Relaxed structures: I4/mmm Ca4Bi2O(001) on Fm-3m MgS(100)

5 cells of Ca4Bi2O(001) on 8 of MgS(100), with [120] along [001]; the film is strained by −1.9% and −1.9% in the plane and +1.2% along its normal. The learned potential PET-MAD placed the film on the substrate, for up to three pairs of terminations. DFT then relaxed up to 6 Å on each side of the interface, with the rest of the substrate held and the rest of the film rigid, and the same atoms of each slab alone.

The interface (30 Bi, 60 Ca, 56 Mg, 15 O and 56 S atoms), relaxed in r2SCAN+rVV10:
217
Lattice="7.3259 7.3259 0 -7.3259 7.3259 0 0 0 53.76" pbc="T T F"
S -1.833 5.491 6.529
S 1.83 5.491 6.529
S -5.496 9.154 6.529
S -1.833 9.154 6.529
S 1.83 9.153 6.529
S 5.493 9.153 6.529
S -1.833 12.817 6.529
S 1.83 12.817 6.529
Mg -0.003 3.662 6.713
Mg 3.66 3.662 6.713
Mg -3.666 7.325 6.713
Mg -0.003 7.325 6.713
Mg 3.66 7.325 6.713
Mg 7.323 7.325 6.713
Mg -0.003 10.988 6.713
Mg 3.66 10.988 6.713
Mg -1.832 1.831 9.141
Mg 1.831 1.831 9.141
Mg -5.495 5.494 9.141
Mg -1.832 5.494 9.141
Mg 1.831 5.494 9.141
Mg 5.494 5.494 9.141
Mg -1.832 9.156 9.141
Mg 1.831 9.156 9.141
S -0.001 3.66 9.22
S -3.664 7.323 9.22
S -0.001 7.323 9.22
S 3.662 7.323 9.22
S -3.664 10.986 9.22
S -0.001 10.986 9.22
S 3.662 10.986 9.22
S -0.001 14.649 9.22
Mg 0 0 11.784
S -1.831 1.832 11.784
S 1.831 1.831 11.784
Mg -3.663 3.663 11.784
Mg 0 3.663 11.784
Mg 3.663 3.663 11.784
S -5.494 5.494 11.784
S -1.831 5.494 11.784
S 1.831 5.494 11.784
S 5.494 5.494 11.784
Mg -3.663 7.326 11.784
Mg 0 7.326 11.784
Mg 3.663 7.326 11.784
S -1.832 9.157 11.784
S 1.831 9.157 11.784
Mg 0 10.989 11.784
S 0 0 14.374
Mg -1.832 1.832 14.374
Mg 1.831 1.831 14.374
S -3.663 3.663 14.374
S 0 3.663 14.374
S 3.663 3.663 14.374
Mg -5.494 5.494 14.374
Mg -1.831 5.494 14.374
Mg 1.831 5.494 14.374
Mg 5.494 5.494 14.374
S -3.663 7.326 14.374
S 0 7.326 14.374
S 3.663 7.326 14.374
Mg -1.832 9.157 14.374
Mg 1.831 9.157 14.374
S 0 10.989 14.374
Mg 0 0 16.965
S -1.831 1.832 16.965
S 1.831 1.831 16.965
Mg -3.663 3.663 16.965
Mg 0 3.663 16.965
Mg 3.663 3.663 16.965
S -5.494 5.494 16.965
S -1.831 5.494 16.965
S 1.831 5.494 16.965
S 5.494 5.494 16.965
Mg -3.663 7.326 16.965
Mg 0 7.326 16.965
Mg 3.663 7.326 16.965
S -1.832 9.157 16.965
S 1.831 9.157 16.965
Mg 0 10.989 16.965
S 3.642 7.34 19.438
Mg 1.832 5.457 19.539
Mg 5.519 5.531 19.541
S -3.618 10.953 19.505
S 0.037 0.042 19.571
S -0.014 3.646 19.554
Mg -5.479 5.538 19.636
Mg -1.877 5.47 19.636
S -0.03 7.282 19.56
Mg -1.807 9.115 19.619
Mg -5.446 9.152 19.623
Mg 1.798 9.166 19.586
Mg 5.458 9.185 19.585
S 0.008 11.007 19.55
S 3.619 11.018 19.633
S -3.646 7.32 19.695
Mg 3.609 7.315 21.852
Mg -3.536 11.039 21.977
Mg -0.056 0.121 22.126
Mg 0.015 3.614 22.067
S 1.902 5.434 22.062
S 5.477 5.581 22.063
Mg 0.068 7.166 22.094
Mg -0.035 11.074 22.056
S 1.756 9.084 22.165
S 5.402 9.14 22.154
S 1.915 1.935 22.324
S -1.714 9.163 22.314
Mg 3.521 10.907 22.34
S -1.817 5.383 22.394
S 1.734 12.898 22.399
Mg -3.605 7.36 22.55
Ca -0.411 9.008 25.118
Ca 2.48 3.047 25.267
Ca -1.8 4.646 25.288
Ca 1.155 13.293 25.304
Ca 4.084 7.511 25.466
Bi -0.345 1.611 25.623
Bi 1.08 6.104 25.614
Bi -3.311 7.509 25.644
Bi 2.636 10.443 25.606
Bi -1.841 11.85 25.623
O 4.043 7.498 27.867
O 2.562 3.107 27.989
Ca 0.374 3.85 27.998
O -1.813 4.581 27.995
Ca -4.013 5.3 28.013
Ca 3.294 5.29 27.983
Ca 6.25 6.746 27.999
Ca -1.082 6.788 28.013
Ca -5.495 8.231 28.009
Ca 1.824 8.246 27.989
Ca -2.554 9.703 28.003
Ca 4.79 9.711 28
Ca 0.372 11.148 28.001
O 1.111 13.346 27.977
O -0.357 8.973 28.122
Bi -0.356 1.641 30.343
Bi 1.109 6.037 30.343
Bi -3.286 7.502 30.343
Bi 2.574 10.432 30.343
Bi -1.821 11.898 30.343
Ca 2.573 3.105 30.74
Ca -1.822 4.57 30.74
Ca 4.038 7.5 30.74
Ca -0.357 8.966 30.74
Ca 1.108 13.361 30.74
Ca -0.358 1.64 33.581
Ca 1.107 6.035 33.581
Ca -3.289 7.5 33.581
Ca 2.572 10.431 33.581
Ca -1.823 11.896 33.581
Bi 2.573 3.105 33.98
Bi -1.823 4.571 33.98
Bi 4.038 7.501 33.98
Bi -0.358 8.966 33.98
Bi 1.107 13.362 33.98
O -0.358 1.641 36.325
Ca 0.376 3.837 36.324
Ca -4.02 5.302 36.324
Ca 3.305 5.303 36.326
O 1.107 6.036 36.325
Ca -1.091 6.768 36.326
Ca 6.237 6.767 36.324
O -3.289 7.502 36.325
Ca -5.486 8.233 36.326
Ca 1.841 8.232 36.324
Ca -2.554 9.697 36.324
Ca 4.77 9.699 36.326
O 2.572 10.432 36.325
Ca 0.375 11.164 36.326
O -1.823 11.897 36.325
Bi 2.574 3.107 38.671
Bi -1.821 4.572 38.671
Bi 4.04 7.502 38.671
Bi -0.356 8.967 38.671
Bi 1.109 13.363 38.671
Ca -0.357 1.64 39.068
Ca 1.108 6.035 39.068
Ca -3.287 7.5 39.068
Ca 2.573 10.431 39.068
Ca -1.822 11.896 39.068
Ca 2.572 3.105 41.91
Ca -1.823 4.57 41.91
Ca 4.037 7.5 41.91
Ca -0.358 8.965 41.91
Ca 1.107 13.361 41.91
Bi -0.358 1.64 42.309
Bi 1.107 6.036 42.309
Bi -3.288 7.501 42.309
Bi 2.573 10.431 42.309
Bi -1.823 11.897 42.309
O 2.571 3.105 44.725
Ca 0.373 3.839 44.654
O -1.825 4.57 44.725
Ca -4.023 5.304 44.654
Ca 3.302 5.301 44.653
Ca -1.094 6.766 44.653
Ca 6.234 6.769 44.654
O 4.036 7.501 44.725
Ca -5.489 8.231 44.653
Ca 1.838 8.234 44.654
O -0.36 8.966 44.725
Ca -2.557 9.699 44.654
Ca 4.767 9.696 44.653
Ca 0.371 11.161 44.653
O 1.105 13.361 44.725
Bi -0.361 1.641 47.06
Bi 1.105 6.037 47.06
Bi -3.291 7.502 47.06
Bi 2.57 10.432 47.06
Bi -1.826 11.898 47.06
Ca 2.57 3.106 47.221
Ca -1.826 4.571 47.221
Ca 4.035 7.501 47.221
Ca -0.36 8.966 47.221
Ca 1.105 13.362 47.221

The strained slab of I4/mmm Ca4Bi2O(001) alone (30 Bi, 60 Ca and 15 O atoms), relaxed in r2SCAN+rVV10:
105
Lattice="7.3259 7.3259 0 -7.3259 7.3259 0 0 0 35.84" pbc="T T F"
Ca 2.571 3.103 6.999
Ca -1.824 4.569 6.999
Ca 4.036 7.499 7
Ca -0.359 8.964 6.998
Ca 1.106 13.359 6.999
Bi -0.359 1.638 7.201
Bi 1.106 6.034 7.202
Bi -3.289 7.499 7.201
Bi 2.571 10.429 7.201
Bi -1.824 11.894 7.202
O 2.571 3.103 9.507
O -1.824 4.569 9.505
O 4.037 7.499 9.505
O -0.359 8.964 9.509
O 1.106 13.36 9.506
Ca 0.374 3.836 9.575
Ca -4.022 5.301 9.574
Ca 3.304 5.301 9.575
Ca -1.091 6.766 9.576
Ca 6.235 6.767 9.574
Ca -5.487 8.231 9.575
Ca 1.839 8.232 9.576
Ca -2.557 9.697 9.576
Ca 4.769 9.696 9.575
Ca 0.374 11.162 9.576
Bi -0.358 1.639 11.945
Bi 1.107 6.034 11.945
Bi -3.288 7.5 11.945
Bi 2.572 10.43 11.945
Bi -1.823 11.895 11.945
Ca 2.571 3.102 12.342
Ca -1.824 4.567 12.342
Ca 4.037 7.498 12.342
Ca -0.359 8.963 12.342
Ca 1.106 13.359 12.342
Ca -0.36 1.637 15.184
Ca 1.105 6.032 15.184
Ca -3.29 7.498 15.184
Ca 2.57 10.428 15.184
Ca -1.825 11.893 15.184
Bi 2.571 3.103 15.583
Bi -1.825 4.568 15.583
Bi 4.036 7.498 15.583
Bi -0.36 8.963 15.583
Bi 1.106 13.359 15.583
O -0.36 1.638 17.927
Ca 0.374 3.834 17.926
Ca -4.021 5.299 17.926
Ca 3.303 5.301 17.929
O 1.105 6.034 17.927
Ca -1.092 6.766 17.929
Ca 6.235 6.764 17.926
O -3.29 7.499 17.927
Ca -5.488 8.231 17.929
Ca 1.839 8.23 17.926
Ca -2.556 9.695 17.926
Ca 4.768 9.696 17.929
O 2.57 10.429 17.927
Ca 0.373 11.161 17.929
O -1.825 11.895 17.927
Bi 2.572 3.104 20.274
Bi -1.823 4.569 20.274
Bi 4.038 7.5 20.274
Bi -0.358 8.965 20.274
Bi 1.107 13.36 20.274
Ca -0.359 1.637 20.671
Ca 1.106 6.033 20.671
Ca -3.289 7.498 20.671
Ca 2.572 10.428 20.671
Ca -1.824 11.893 20.671
Ca 2.57 3.102 23.513
Ca -1.825 4.567 23.513
Ca 4.035 7.498 23.513
Ca -0.36 8.963 23.513
Ca 1.105 13.358 23.513
Bi -0.36 1.638 23.912
Bi 1.106 6.033 23.912
Bi -3.29 7.498 23.912
Bi 2.571 10.429 23.912
Bi -1.825 11.894 23.912
O 2.569 3.102 26.327
Ca 0.371 3.836 26.257
O -1.827 4.568 26.327
Ca -4.024 5.301 26.257
Ca 3.3 5.298 26.255
Ca -1.096 6.763 26.255
Ca 6.232 6.766 26.257
O 4.034 7.498 26.327
Ca -5.491 8.228 26.255
Ca 1.836 8.232 26.257
O -0.361 8.963 26.327
Ca -2.559 9.697 26.257
Ca 4.765 9.694 26.255
Ca 0.369 11.159 26.255
O 1.104 13.359 26.327
Bi -0.362 1.639 28.663
Bi 1.103 6.034 28.663
Bi -3.293 7.5 28.663
Bi 2.568 10.43 28.663
Bi -1.828 11.895 28.663
Ca 2.568 3.103 28.823
Ca -1.827 4.568 28.823
Ca 4.033 7.498 28.823
Ca -0.362 8.964 28.823
Ca 1.103 13.359 28.823
